Relaxed point defects in CaBi2B2O7 (Pnma)

Each is one defect in a periodic cell, named by the atoms that it adds and removes. Nearby atoms may have rearranged, and its site needn't be the most stable one. Unless it was free, the lattice is the bulk crystal's, which may come from another functional.

In in place of one Ca atom (B16Bi16Ca7InO56, charge -1), relaxed in r2SCAN+rVV10:
96
Lattice="-8.8561 0 5.442 -8.8561 0 -5.442 0 -12.4547 0" pbc="T T T"
O -9.735 -4.724 -3.941
O -9.734 -1.501 -3.942
O -8.037 -11.318 -3.794
O -8.037 -7.362 -3.795
Ca -11.751 -9.341 -3.006
Bi -11.738 -5.139 -3.032
Bi -11.736 -1.087 -3.032
O -7.61 -4.674 -2.906
O -7.61 -1.55 -2.905
O -5.486 -9.34 -2.767
B -8.967 -4.741 -2.77
B -8.967 -1.484 -2.77
B -8.703 -11.056 -2.643
B -8.702 -7.625 -2.644
O -10.062 -10.966 -2.512
O -10.061 -7.716 -2.512
O -12.032 -3.113 -2.52
Ca -5.88 -3.113 -2.481
Bi -5.93 -11.365 -2.366
Bi -5.929 -7.315 -2.366
O -9.647 -4.882 -1.6
O -9.647 -1.344 -1.6
O -7.935 -10.929 -1.48
O -7.934 -7.752 -1.481
O -3.526 -11.041 -1.18
O -12.356 -10.924 -1.217
O -12.357 -7.756 -1.217
O -3.526 -7.64 -1.18
O -5.213 -4.875 -1.122
O -14.1 -4.836 -1.145
O -14.102 -1.388 -1.144
O -5.213 -1.35 -1.121
Bi -1.489 -11.364 -0.309
Bi -10.33 -11.35 -0.294
Bi -10.33 -7.331 -0.294
Bi -1.49 -7.316 -0.308
Ca -10.345 -3.113 -0.272
O -14.445 -11.191 -0.161
O -5.653 -10.979 -0.159
O -5.653 -7.701 -0.159
O -14.446 -7.489 -0.161
O -16.548 -3.112 -0.179
O -7.66 -3.112 -0.199
Ca -1.445 -3.113 -0.226
B -13.09 -11.048 -0.038
B -4.29 -11.044 -0.008
B -13.09 -7.632 -0.038
B -4.29 -7.637 -0.008
B -13.421 -4.743 0.029
B -13.421 -1.481 0.03
B -4.551 -4.746 0.06
B -4.551 -1.479 0.06
In -16.226 -9.34 0.238
O -9.997 -9.341 0.191
O -12.057 -4.743 0.159
O -3.189 -4.706 0.213
O -12.058 -1.482 0.16
O -3.189 -1.52 0.215
Ca -7.366 -9.34 0.313
O -1.557 -9.341 0.268
Bi -16.186 -5.142 0.335
Bi -7.338 -5.13 0.322
Bi -16.186 -1.082 0.336
Bi -7.339 -1.095 0.322
O -12.394 -11.1 1.133
O -12.395 -7.581 1.133
O -3.643 -11.17 1.18
O -3.643 -7.512 1.18
O -14.165 -4.711 1.211
O -5.323 -4.713 1.224
O -14.164 -1.513 1.212
O -5.324 -1.509 1.224
O -8.134 -11.175 1.514
O -8.134 -7.506 1.514
O -9.766 -4.728 1.454
O -9.767 -1.497 1.453
Bi -11.776 -5.135 2.381
Bi -11.776 -1.091 2.381
Ca -11.815 -9.341 2.549
O -7.657 -4.666 2.497
O -7.657 -1.558 2.497
O -5.758 -9.34 2.596
B -9.017 -4.718 2.635
B -9.018 -1.507 2.634
B -8.726 -11.135 2.736
B -8.725 -7.546 2.735
O -12.133 -3.112 2.849
Ca -5.924 -3.112 2.947
O -10.073 -10.934 2.958
O -10.072 -7.746 2.958
Bi -5.881 -11.409 3.079
Bi -5.88 -7.27 3.078
O -9.718 -4.833 3.795
O -9.718 -1.393 3.795
O -7.949 -11.342 3.866
O -7.948 -7.338 3.866

In in place of one Ca atom (B16Bi16Ca7InO56, atomic moments summing to 0.8 μB), loosely relaxed in HSE06:
96
Lattice="-8.8561 0 5.442 -8.8561 0 -5.442 0 -12.4547 0" pbc="T T T"
O -9.793 -4.752 -3.972
O -9.793 -1.488 -3.972
O -7.99 -11.064 -3.82
O -7.99 -7.634 -3.819
Bi -11.774 -5.132 -3.073
Bi -11.775 -1.111 -3.07
Ca -11.785 -9.349 -2.942
O -7.683 -4.731 -2.924
O -7.682 -1.511 -2.924
O -5.479 -9.348 -2.788
B -9.04 -4.771 -2.799
B -9.039 -1.47 -2.8
B -8.66 -10.949 -2.637
B -8.661 -7.747 -2.637
O -12.095 -3.121 -2.577
O -10.012 -10.91 -2.497
O -10.013 -7.787 -2.498
Ca -5.957 -3.121 -2.454
Bi -5.89 -11.352 -2.366
Bi -5.888 -7.346 -2.364
O -9.733 -4.883 -1.639
O -9.731 -1.357 -1.639
O -7.887 -10.937 -1.485
O -7.887 -7.759 -1.485
O -12.341 -10.97 -1.23
O -3.478 -10.973 -1.249
O -12.341 -7.727 -1.23
O -3.477 -7.722 -1.249
O -5.292 -4.882 -1.106
O -14.167 -4.829 -1.101
O -14.168 -1.412 -1.1
O -5.294 -1.359 -1.105
Bi -1.488 -11.383 -0.377
Bi -1.494 -7.313 -0.38
Bi -10.344 -11.351 -0.326
Bi -10.346 -7.343 -0.326
Ca -10.375 -3.119 -0.285
Ca -1.511 -3.12 -0.269
O -14.445 -11.104 -0.179
O -5.571 -10.95 -0.189
O -5.572 -7.745 -0.187
O -14.444 -7.595 -0.178
O -16.573 -3.119 -0.154
O -7.674 -3.124 -0.183
B -13.088 -11.047 -0.056
B -4.214 -10.976 -0.063
B -13.087 -7.65 -0.055
B -4.214 -7.72 -0.064
O -1.063 -9.347 0.062
B -4.61 -4.763 0.059
B -13.473 -4.727 0.058
B -13.474 -1.515 0.059
B -4.61 -1.478 0.059
O -10.039 -9.347 0.182
O -12.115 -4.704 0.182
O -3.253 -4.725 0.195
O -12.116 -1.536 0.183
O -3.253 -1.515 0.196
In -16.367 -9.35 0.264
Ca -7.306 -9.348 0.283
Bi -16.194 -5.123 0.338
Bi -7.354 -5.129 0.332
Bi -16.195 -1.12 0.333
Bi -7.355 -1.113 0.333
O -12.391 -11.125 1.104
O -3.509 -11.065 1.089
O -12.391 -7.572 1.105
O -3.51 -7.632 1.088
O -14.216 -4.705 1.236
O -5.366 -4.734 1.229
O -14.217 -1.535 1.237
O -5.366 -1.505 1.229
O -9.801 -4.729 1.461
O -9.8 -1.512 1.462
O -7.997 -11.112 1.588
O -7.997 -7.583 1.587
Ca -11.761 -9.347 2.446
Bi -11.793 -5.123 2.363
Bi -11.795 -1.12 2.365
O -7.694 -4.7 2.502
O -7.692 -1.541 2.5
O -5.619 -9.35 2.612
B -9.051 -4.747 2.635
B -9.049 -1.494 2.635
B -8.678 -11.045 2.752
B -8.679 -7.651 2.752
O -10.033 -10.965 2.893
O -10.033 -7.731 2.892
O -12.118 -3.122 2.878
Ca -5.953 -3.12 2.954
Bi -5.917 -11.374 3.09
Bi -5.914 -7.318 3.088
O -9.736 -4.869 3.798
O -9.735 -1.373 3.798
O -7.933 -11.114 3.93
O -7.933 -7.583 3.93

One interstitial H atom (B16Bi16Ca8HO56, charge -1), loosely relaxed in r2SCAN+rVV10:
97
Lattice="-8.8565 0 5.4431 -8.8565 0 -5.4431 0 -12.4531 0" pbc="T T T"
O -9.744 -4.73 -3.968
O -9.746 -1.499 -3.968
O -8.02 -11.11 -3.836
O -8.019 -7.571 -3.836
Bi -11.747 -5.135 -3.057
Bi -11.749 -1.093 -3.057
Ca -11.764 -9.342 -2.971
O -5.58 -9.337 -2.912
O -7.628 -4.724 -2.921
O -7.63 -1.505 -2.921
B -8.991 -4.744 -2.789
B -8.992 -1.485 -2.789
B -8.705 -10.986 -2.662
B -8.704 -7.695 -2.662
O -12.117 -3.114 -2.584
O -10.065 -10.969 -2.534
O -10.064 -7.714 -2.534
Ca -5.906 -3.114 -2.474
Bi -5.946 -11.347 -2.402
Bi -5.942 -7.333 -2.404
O -9.683 -4.847 -1.624
O -9.682 -1.382 -1.623
O -7.936 -10.941 -1.495
O -7.935 -7.739 -1.495
O -12.395 -10.923 -1.244
O -3.5 -10.95 -1.243
O -12.395 -7.759 -1.243
O -3.499 -7.733 -1.242
O -14.114 -4.858 -1.116
O -5.25 -4.882 -1.123
O -14.113 -1.371 -1.115
O -5.248 -1.347 -1.123
Bi -10.442 -11.362 -0.309
Bi -1.488 -11.362 -0.35
Bi -10.442 -7.315 -0.306
Bi -1.488 -7.317 -0.349
Ca -1.487 -3.115 -0.259
O -5.624 -10.942 -0.214
O -5.624 -7.738 -0.213
O -16.517 -3.115 -0.171
Ca -10.316 -3.116 -0.222
O -14.509 -10.992 -0.136
B -4.262 -10.975 -0.07
O -14.51 -7.689 -0.137
B -4.262 -7.707 -0.069
O -7.678 -3.115 -0.148
B -13.119 -10.724 0.007
B -13.12 -7.959 0.007
B -13.42 -4.751 0.048
B -4.572 -4.765 0.049
B -13.418 -1.477 0.049
B -4.571 -1.464 0.049
Ca -16.221 -9.341 0.237
H -13.08 -9.341 0.196
O -10.072 -9.34 0.206
O -1.143 -9.34 0.166
O -12.06 -4.698 0.18
O -3.21 -4.732 0.189
O -12.058 -1.53 0.178
O -3.208 -1.497 0.189
Ca -7.358 -9.342 0.269
Bi -16.187 -5.141 0.316
Bi -7.348 -5.142 0.348
Bi -16.184 -1.085 0.317
Bi -7.344 -1.083 0.348
O -12.381 -11.212 1.121
O -3.583 -11.1 1.103
O -3.584 -7.582 1.104
O -12.381 -7.47 1.12
O -14.17 -4.73 1.23
O -5.327 -4.748 1.226
O -14.169 -1.498 1.23
O -5.326 -1.48 1.226
O -9.755 -4.753 1.495
O -9.755 -1.475 1.495
O -8.021 -11.13 1.583
O -8.02 -7.55 1.583
Ca -11.785 -9.34 2.409
Bi -11.79 -5.15 2.37
Bi -11.792 -1.082 2.368
O -7.638 -4.722 2.532
O -7.64 -1.506 2.532
O -5.601 -9.339 2.582
B -9.002 -4.764 2.674
B -9.003 -1.465 2.674
B -8.677 -10.999 2.761
B -8.676 -7.682 2.761
O -10.045 -10.95 2.908
O -10.043 -7.732 2.91
O -12.103 -3.115 2.881
Ca -5.907 -3.114 2.947
Bi -5.851 -11.364 3.138
Bi -5.85 -7.324 3.14
O -9.671 -4.884 3.848
O -9.672 -1.345 3.848
O -7.929 -10.978 3.943
O -7.928 -7.702 3.944

One interstitial H atom (B16Bi16Ca8HO56, atomic moments summing to 0.7 μB), loosely relaxed in r2SCAN+rVV10:
97
Lattice="-8.8565 0 5.4431 -8.8565 0 -5.4431 0 -12.4531 0" pbc="T T T"
O -9.747 -4.734 -3.955
O -9.748 -1.494 -3.955
O -8.012 -11.094 -3.836
O -8.012 -7.586 -3.836
Bi -11.761 -5.14 -3.054
Bi -11.76 -1.087 -3.053
Ca -11.799 -9.339 -2.955
O -5.583 -9.342 -2.91
O -7.628 -4.734 -2.913
O -7.628 -1.494 -2.913
B -8.991 -4.763 -2.779
B -8.991 -1.465 -2.78
B -8.698 -10.977 -2.668
B -8.699 -7.704 -2.669
O -12.092 -3.113 -2.562
O -10.062 -10.951 -2.533
O -10.062 -7.73 -2.534
Ca -5.905 -3.115 -2.473
Bi -5.933 -11.359 -2.396
Bi -5.935 -7.322 -2.391
O -9.676 -4.883 -1.608
O -9.675 -1.345 -1.609
O -7.947 -10.95 -1.488
O -7.947 -7.731 -1.489
O -12.372 -11 -1.228
O -3.514 -10.951 -1.236
O -12.372 -7.682 -1.227
O -3.513 -7.732 -1.236
O -14.105 -4.867 -1.119
O -5.251 -4.882 -1.118
O -14.106 -1.361 -1.118
O -5.251 -1.346 -1.117
Bi -10.35 -11.374 -0.335
Bi -1.505 -11.359 -0.337
Bi -10.349 -7.309 -0.339
Bi -1.504 -7.322 -0.337
Ca -10.333 -3.116 -0.257
Ca -1.476 -3.116 -0.255
O -14.505 -11.021 -0.177
O -5.633 -10.943 -0.194
O -14.505 -7.66 -0.176
O -5.632 -7.737 -0.194
O -16.527 -3.113 -0.173
O -7.669 -3.115 -0.17
B -4.27 -10.975 -0.059
B -4.269 -7.707 -0.059
B -13.128 -10.973 -0.036
B -13.127 -7.71 -0.035
B -13.419 -4.75 0.051
B -4.564 -4.763 0.051
B -13.419 -1.478 0.051
B -4.564 -1.465 0.051
Ca -16.22 -9.339 0.239
H -13.117 -9.339 0.215
O -10.074 -9.342 0.176
Ca -7.361 -9.337 0.242
O -1.149 -9.342 0.162
O -12.056 -4.715 0.188
O -3.201 -4.732 0.186
O -12.056 -1.513 0.187
O -3.201 -1.496 0.185
Bi -16.181 -5.135 0.324
Bi -7.329 -5.135 0.326
Bi -16.181 -1.094 0.326
Bi -7.328 -1.094 0.328
O -12.437 -11.18 1.139
O -3.586 -11.093 1.111
O -3.586 -7.589 1.112
O -12.437 -7.502 1.14
O -14.172 -4.725 1.23
O -5.318 -4.735 1.229
O -14.172 -1.502 1.23
O -5.318 -1.492 1.23
O -9.746 -4.736 1.486
O -9.746 -1.492 1.486
O -8.012 -11.097 1.602
O -8.012 -7.583 1.602
Bi -11.766 -5.143 2.388
Bi -11.765 -1.082 2.386
Ca -11.776 -9.342 2.457
O -7.628 -4.734 2.527
O -7.627 -1.494 2.528
O -5.576 -9.343 2.605
B -8.991 -4.763 2.664
B -8.991 -1.465 2.664
B -8.695 -10.983 2.773
B -8.696 -7.698 2.773
O -10.057 -10.95 2.91
O -10.058 -7.732 2.909
O -12.098 -3.112 2.891
Ca -5.908 -3.115 2.966
Bi -5.923 -11.378 3.052
Bi -5.924 -7.303 3.053
O -9.675 -4.88 3.834
O -9.674 -1.349 3.833
O -7.938 -10.964 3.949
O -7.938 -7.717 3.948

One O vacancy (B16Bi16Ca8O55), loosely relaxed in r2SCAN+rVV10:
95
Lattice="-8.8565 0 5.4431 -8.8565 0 -5.4431 0 -12.4531 0" pbc="T T T"
O -9.755 -4.749 -3.934
O -9.755 -1.478 -3.933
O -8.034 -10.976 -3.819
O -8.034 -7.707 -3.82
Bi -11.778 -5.131 -3.029
Bi -11.775 -1.102 -3.029
Ca -11.867 -9.339 -2.911
O -7.645 -4.711 -2.885
O -7.646 -1.516 -2.884
B -9.004 -4.77 -2.754
B -9.006 -1.456 -2.753
B -8.721 -10.913 -2.648
B -8.721 -7.768 -2.648
Bi -5.906 -11.001 -2.461
O -10.095 -10.932 -2.522
O -10.094 -7.75 -2.521
Bi -5.905 -7.678 -2.461
O -12.072 -3.111 -2.506
Ca -5.898 -3.115 -2.473
O -9.689 -4.911 -1.584
O -9.689 -1.315 -1.583
O -7.993 -10.882 -1.465
O -7.994 -7.799 -1.464
O -3.516 -10.892 -1.258
O -3.516 -7.791 -1.259
O -12.388 -10.956 -1.156
O -12.388 -7.729 -1.156
O -14.123 -4.906 -1.127
O -5.255 -4.829 -1.077
O -5.255 -1.399 -1.077
O -14.123 -1.321 -1.127
Bi -10.337 -11.369 -0.342
Bi -1.536 -11.388 -0.347
Bi -10.338 -7.308 -0.338
Bi -1.539 -7.288 -0.347
O -14.544 -10.903 -0.191
O -5.62 -10.889 -0.191
O -14.544 -7.779 -0.192
O -5.619 -7.794 -0.192
O -16.521 -3.112 -0.158
Ca -10.345 -3.117 -0.238
O -7.681 -3.113 -0.19
Ca -1.464 -3.119 -0.237
B -4.263 -10.936 -0.073
B -4.262 -7.746 -0.073
B -13.182 -10.928 -0.004
O -1.12 -9.343 -0.024
B -13.182 -7.755 -0.003
B -13.435 -4.775 0.041
B -13.436 -1.452 0.042
Ca -16.369 -9.339 0.074
B -4.556 -4.742 0.08
B -4.556 -1.486 0.079
O -12.072 -4.777 0.176
O -3.191 -4.73 0.209
O -12.072 -1.451 0.175
O -3.19 -1.497 0.208
O -10.086 -9.344 0.257
Ca -7.362 -9.338 0.298
Bi -7.29 -5.144 0.273
Bi -7.29 -1.085 0.271
Bi -16.192 -5.139 0.376
Bi -16.189 -1.092 0.384
O -3.556 -11.079 1.087
O -3.556 -7.604 1.087
O -12.587 -10.986 1.211
O -12.588 -7.696 1.212
O -14.182 -4.707 1.22
O -14.182 -1.518 1.22
O -5.301 -4.739 1.267
O -5.299 -1.487 1.267
O -9.783 -4.726 1.482
O -9.784 -1.5 1.483
O -8.002 -11.146 1.577
O -8.002 -7.536 1.576
Ca -11.541 -9.336 2.426
Bi -11.781 -5.136 2.394
Bi -11.785 -1.097 2.391
O -7.649 -4.726 2.495
O -7.649 -1.501 2.496
O -5.62 -9.342 2.578
B -9.009 -4.746 2.645
B -9.009 -1.481 2.646
B -8.696 -11.077 2.739
B -8.696 -7.605 2.739
O -10.059 -11.076 2.865
O -10.058 -7.606 2.866
O -12.126 -3.112 2.875
Ca -5.965 -3.118 2.988
Bi -5.925 -11.383 3.062
Bi -5.925 -7.29 3.059
O -9.683 -4.86 3.828
O -9.683 -1.368 3.829
O -7.957 -11.041 3.922
O -7.957 -7.643 3.922

One O vacancy (B16Bi16Ca8O55, charge -1, atomic moments summing to 0.7 μB), loosely relaxed in r2SCAN+rVV10:
95
Lattice="-8.8565 0 5.4431 -8.8565 0 -5.4431 0 -12.4531 0" pbc="T T T"
O -8.198 -11.075 -3.926
O -8.204 -7.602 -3.929
O -9.757 -4.724 -3.927
O -9.756 -1.507 -3.925
Bi -11.781 -5.135 -3.021
Bi -11.777 -1.096 -3.022
Ca -11.891 -9.339 -2.931
O -7.648 -4.676 -2.875
O -7.648 -1.55 -2.875
B -8.784 -10.969 -2.708
B -8.785 -7.71 -2.708
B -9.006 -4.74 -2.748
B -9.006 -1.488 -2.746
O -10.165 -10.97 -2.544
Bi -5.83 -10.9 -2.535
Bi -5.837 -7.783 -2.532
O -10.164 -7.713 -2.539
O -12.091 -3.114 -2.501
Ca -5.885 -3.111 -2.474
O -9.693 -4.88 -1.581
O -9.692 -1.347 -1.579
O -8.052 -10.912 -1.529
O -8.046 -7.765 -1.533
O -12.397 -10.958 -1.161
O -3.472 -10.917 -1.216
O -3.471 -7.769 -1.216
O -12.4 -7.725 -1.163
O -14.108 -4.905 -1.118
O -5.247 -4.806 -1.066
O -5.246 -1.422 -1.064
O -14.109 -1.327 -1.118
Bi -10.31 -11.362 -0.364
Bi -10.32 -7.319 -0.361
Bi -1.495 -11.411 -0.302
Bi -1.498 -7.276 -0.304
O -14.534 -10.895 -0.166
O -5.631 -10.878 -0.231
O -14.533 -7.787 -0.161
O -5.632 -7.802 -0.233
Ca -10.344 -3.117 -0.214
O -7.679 -3.116 -0.161
Ca -1.449 -3.113 -0.239
B -4.274 -10.954 -0.071
B -4.274 -7.729 -0.073
O -16.507 -3.115 -0.145
B -13.167 -10.922 0.001
O -1.142 -9.342 -0.007
B -13.166 -7.759 0.001
Ca -16.386 -9.341 0.138
B -13.427 -4.775 0.053
B -4.55 -4.726 0.091
B -13.428 -1.454 0.052
B -4.549 -1.502 0.093
O -10.06 -9.34 0.244
Ca -7.39 -9.337 0.219
O -12.064 -4.773 0.191
O -3.187 -4.703 0.218
O -12.065 -1.462 0.191
O -3.185 -1.523 0.22
Bi -7.266 -5.146 0.262
Bi -7.266 -1.081 0.258
Bi -16.187 -5.147 0.406
Bi -16.191 -1.078 0.405
O -3.621 -11.111 1.12
O -3.622 -7.57 1.119
O -12.551 -10.97 1.206
O -12.543 -7.706 1.203
O -14.17 -4.707 1.233
O -14.173 -1.514 1.232
O -5.296 -4.739 1.278
O -5.294 -1.491 1.28
O -9.781 -4.741 1.486
O -9.779 -1.494 1.488
O -7.998 -11.122 1.57
O -7.991 -7.56 1.575
Bi -11.775 -5.144 2.404
Bi -11.778 -1.075 2.406
Ca -11.544 -9.34 2.487
O -7.644 -4.734 2.49
O -7.64 -1.494 2.491
O -5.578 -9.342 2.6
B -9.002 -4.757 2.645
B -8.999 -1.473 2.646
B -8.682 -11.057 2.742
B -8.68 -7.623 2.744
O -10.041 -11.072 2.885
O -10.039 -7.61 2.884
O -12.11 -3.113 2.871
Ca -5.964 -3.118 3.001
Bi -5.904 -11.377 3.076
Bi -5.901 -7.3 3.071
O -9.675 -4.856 3.83
O -9.671 -1.37 3.831
O -7.935 -11.008 3.92
O -7.936 -7.668 3.924

One O vacancy (B16Bi16Ca8O55, charge +1, atomic moments summing to 0.7 μB), loosely relaxed in r2SCAN+rVV10:
95
Lattice="-8.8565 0 5.4431 -8.8565 0 -5.4431 0 -12.4531 0" pbc="T T T"
O -9.778 -4.75 -3.954
O -9.78 -1.473 -3.953
O -7.975 -11.016 -3.796
O -7.972 -7.662 -3.796
Bi -11.791 -5.14 -3.071
Bi -11.786 -1.084 -3.074
Ca -11.796 -9.338 -2.905
O -7.662 -4.767 -2.903
O -7.666 -1.47 -2.901
B -9.025 -4.784 -2.772
B -9.028 -1.445 -2.771
B -8.668 -10.942 -2.631
B -8.664 -7.733 -2.631
O -12.136 -3.111 -2.599
O -10.035 -10.918 -2.492
O -10.031 -7.766 -2.49
Ca -5.951 -3.115 -2.442
Bi -5.893 -11.32 -2.347
Bi -5.894 -7.3 -2.327
O -9.722 -4.895 -1.606
O -9.723 -1.328 -1.604
O -7.922 -10.954 -1.444
O -7.919 -7.71 -1.442
O -12.373 -10.951 -1.171
O -3.503 -10.898 -1.245
O -3.503 -7.782 -1.248
O -12.374 -7.73 -1.17
O -5.245 -5.038 -1.202
O -5.246 -1.213 -1.192
O -14.147 -4.877 -1.109
O -14.147 -1.347 -1.112
Bi -10.358 -11.37 -0.32
Bi -1.504 -11.379 -0.347
Bi -10.36 -7.312 -0.321
Bi -1.506 -7.302 -0.347
Ca -10.408 -3.111 -0.278
O -7.601 -3.11 -0.262
O -14.523 -10.903 -0.198
O -5.596 -10.898 -0.166
O -14.524 -7.774 -0.2
O -5.593 -7.784 -0.168
Ca -1.508 -3.112 -0.234
B -4.228 -7.761 -0.051
O -16.566 -3.112 -0.128
B -13.165 -10.935 -0.011
B -4.23 -10.924 -0.049
O -1.097 -9.342 0.025
B -13.166 -7.744 -0.01
B -4.589 -4.853 -0.007
B -4.585 -1.386 -0.002
Ca -16.33 -9.338 0.122
B -13.457 -4.776 0.062
O -3.226 -4.792 0.145
B -13.458 -1.452 0.059
O -10.044 -9.342 0.25
O -12.093 -4.749 0.189
O -12.094 -1.476 0.187
O -3.222 -1.439 0.151
Ca -7.346 -9.336 0.322
Bi -16.207 -5.138 0.327
Bi -7.407 -5.137 0.329
Bi -16.207 -1.087 0.337
Bi -7.394 -1.087 0.323
O -3.526 -11.058 1.106
O -3.525 -7.627 1.105
O -12.551 -11.012 1.195
O -12.554 -7.666 1.197
O -14.207 -4.763 1.245
O -5.354 -4.761 1.153
O -14.207 -1.472 1.242
O -5.347 -1.465 1.163
O -9.76 -4.678 1.473
O -9.765 -1.542 1.472
O -7.994 -11.164 1.582
O -7.995 -7.512 1.582
Ca -11.563 -9.336 2.437
Bi -11.77 -5.122 2.396
Bi -11.776 -1.105 2.397
O -5.631 -9.341 2.544
O -7.649 -4.687 2.517
O -7.65 -1.537 2.511
B -8.685 -11.07 2.747
B -8.686 -7.607 2.748
B -9.013 -4.705 2.657
B -9.014 -1.516 2.652
O -10.048 -11.059 2.872
O -10.049 -7.618 2.873
O -12.17 -3.114 2.905
Ca -5.896 -3.116 2.935
Bi -5.915 -11.372 3.067
Bi -5.912 -7.303 3.064
O -9.702 -4.835 3.821
O -9.7 -1.389 3.82
O -7.944 -11.027 3.928
O -7.944 -7.651 3.928

One O vacancy (B16Bi16Ca8O55, charge +2), loosely relaxed in r2SCAN+rVV10:
95
Lattice="-8.8565 0 5.4431 -8.8565 0 -5.4431 0 -12.4531 0" pbc="T T T"
O -9.74 -4.747 -3.924
O -9.723 -1.392 -3.947
O -8.038 -7.613 -3.847
O -7.868 -10.87 -3.529
Bi -11.768 -5.139 -3.05
B -8.995 -10.86 -2.976
O -5.459 -9.306 -2.951
Bi -11.755 -1.108 -3.032
Ca -11.921 -9.333 -2.943
O -7.617 -4.8 -2.889
O -7.617 -1.459 -2.883
B -8.982 -4.822 -2.751
B -8.981 -1.406 -2.755
B -8.705 -7.813 -2.679
Bi -5.552 -11.359 -2.608
O -10.068 -7.849 -2.537
O -12.041 -3.103 -2.529
O -10.114 -10.916 -2.405
Bi -5.959 -7.318 -2.376
Ca -5.916 -3.155 -2.449
O -9.658 -4.97 -1.577
O -9.677 -1.287 -1.59
O -7.937 -7.933 -1.512
O -3.66 -10.955 -1.316
O -12.423 -10.945 -1.171
O -12.391 -7.701 -1.248
O -3.501 -7.723 -1.199
O -5.193 -1.32 -1.154
O -14.095 -4.886 -1.116
O -5.235 -4.921 -1.111
O -14.103 -1.344 -1.103
Bi -1.632 -11.425 -0.463
O -5.802 -10.932 -0.351
Bi -10.356 -7.324 -0.365
Bi -1.498 -7.348 -0.264
Ca -10.326 -3.135 -0.285
O -14.586 -10.964 -0.175
O -14.492 -7.702 -0.184
O -5.63 -7.708 -0.177
O -16.542 -3.132 -0.152
O -7.623 -3.12 -0.237
Ca -1.453 -3.142 -0.232
B -13.233 -10.966 -0.053
B -4.442 -10.944 -0.117
B -13.128 -7.651 -0.062
Bi -10.534 -11.405 -0.045
B -4.268 -7.68 -0.035
B -4.523 -1.45 0.025
B -13.42 -4.754 0.064
B -4.552 -4.777 0.056
B -13.408 -1.473 0.062
O -10.113 -9.376 0.245
O -1.17 -9.443 0.169
Ca -16.233 -9.279 0.168
O -12.058 -4.703 0.207
O -3.188 -4.739 0.201
O -12.042 -1.467 0.197
O -3.158 -1.449 0.174
Bi -16.178 -5.168 0.35
Bi -7.326 -5.147 0.338
Bi -16.172 -1.154 0.335
Bi -7.289 -1.115 0.266
Ca -7.291 -9.238 0.4
O -3.763 -11.024 1.042
O -3.597 -7.568 1.145
O -12.426 -7.5 1.092
O -12.568 -11.081 1.162
O -14.183 -4.744 1.236
O -5.305 -4.737 1.237
O -14.158 -1.529 1.242
O -5.292 -1.508 1.192
O -9.734 -4.747 1.491
O -9.729 -1.556 1.484
O -8.074 -11.087 1.559
O -8.056 -7.494 1.621
Bi -11.73 -5.207 2.381
Bi -11.728 -1.247 2.436
Ca -11.78 -9.204 2.452
O -7.617 -4.69 2.527
O -7.595 -1.453 2.497
O -5.719 -9.338 2.56
B -8.957 -1.48 2.646
B -8.771 -10.987 2.722
B -8.981 -4.759 2.673
O -10.151 -10.99 2.803
B -8.711 -7.637 2.804
Bi -6.027 -11.393 3.035
O -10.066 -7.719 2.965
O -12.085 -3.195 2.967
Ca -5.888 -3.116 2.964
Bi -5.926 -7.248 3.075
O -9.655 -4.907 3.846
O -9.641 -1.361 3.825
O -8.054 -10.961 3.919
O -7.939 -7.662 3.967

One O vacancy (B16Bi16Ca8O55, charge +1, atomic moments summing to 0.7 μB), loosely relaxed in HSE06:
95
Lattice="-8.8565 0 5.4431 -8.8565 0 -5.4431 0 -12.4531 0" pbc="T T T"
O -9.831 -4.731 -3.963
O -9.839 -1.474 -3.963
O -7.926 -11.006 -3.792
O -7.891 -7.673 -3.762
Bi -11.809 -5.092 -3.084
Bi -11.829 -1.082 -3.066
Ca -11.73 -9.372 -2.951
O -7.718 -4.803 -2.91
O -7.744 -1.55 -2.902
B -9.08 -4.784 -2.786
B -9.097 -1.469 -2.782
B -8.618 -10.911 -2.63
B -8.589 -7.711 -2.608
O -12.168 -3.11 -2.592
O -9.978 -10.926 -2.495
O -9.946 -7.814 -2.475
Bi -5.868 -11.121 -2.414
Ca -6.014 -3.124 -2.448
Bi -5.888 -7.071 -2.255
O -9.788 -4.871 -1.631
O -9.795 -1.335 -1.627
O -7.865 -10.848 -1.461
O -7.853 -7.577 -1.418
O -3.436 -10.899 -1.267
O -3.438 -7.766 -1.289
O -12.315 -10.948 -1.203
O -12.317 -7.744 -1.225
O -5.333 -5.088 -1.19
O -14.218 -4.847 -1.059
O -5.343 -1.416 -1.082
O -14.218 -1.338 -1.083
Bi -1.463 -11.368 -0.388
Bi -1.478 -7.327 -0.364
Bi -10.33 -11.357 -0.346
Bi -10.336 -7.352 -0.344
Ca -10.447 -3.075 -0.285
O -14.442 -10.873 -0.195
O -5.534 -10.901 -0.206
O -14.444 -7.798 -0.222
O -5.523 -7.808 -0.217
O -7.693 -3.109 -0.208
Ca -1.56 -3.097 -0.248
B -4.178 -10.948 -0.087
B -13.092 -7.761 -0.056
B -4.161 -7.785 -0.101
O -16.582 -3.124 -0.118
B -13.088 -10.926 -0.038
O -1.054 -9.345 0.018
B -4.68 -4.869 0.019
Ca -16.278 -9.327 0.141
B -13.51 -4.78 0.098
B -13.524 -1.474 0.075
B -4.642 -1.489 0.072
O -10.002 -9.344 0.224
O -3.329 -4.781 0.155
O -12.154 -4.711 0.209
O -12.168 -1.497 0.204
O -3.285 -1.519 0.198
Ca -7.273 -9.33 0.324
Bi -16.248 -5.131 0.308
Bi -7.37 -1.099 0.305
Bi -7.518 -5.099 0.411
Bi -16.247 -1.113 0.379
O -3.458 -7.683 1.049
O -3.473 -11.087 1.065
O -12.442 -11.006 1.146
O -12.443 -7.681 1.124
O -5.456 -4.741 1.15
O -14.256 -4.832 1.281
O -14.268 -1.539 1.251
O -5.388 -1.471 1.251
O -9.798 -4.666 1.486
O -9.863 -1.511 1.464
O -7.903 -11.131 1.611
O -7.914 -7.521 1.607
Ca -11.502 -9.333 2.407
Bi -11.778 -5.115 2.381
Bi -11.833 -1.125 2.38
O -5.6 -9.348 2.542
O -7.736 -1.55 2.476
O -7.719 -4.672 2.563
B -9.09 -1.501 2.623
B -9.077 -4.691 2.684
B -8.611 -11.048 2.76
B -8.611 -7.615 2.765
O -9.967 -11.018 2.874
O -9.967 -7.64 2.881
O -12.194 -3.132 2.883
Ca -5.972 -3.086 2.979
Bi -5.875 -11.363 3.088
Bi -5.858 -7.338 3.063
O -9.786 -4.822 3.824
O -9.769 -1.39 3.796
O -7.882 -11.024 3.945
O -7.873 -7.648 3.941
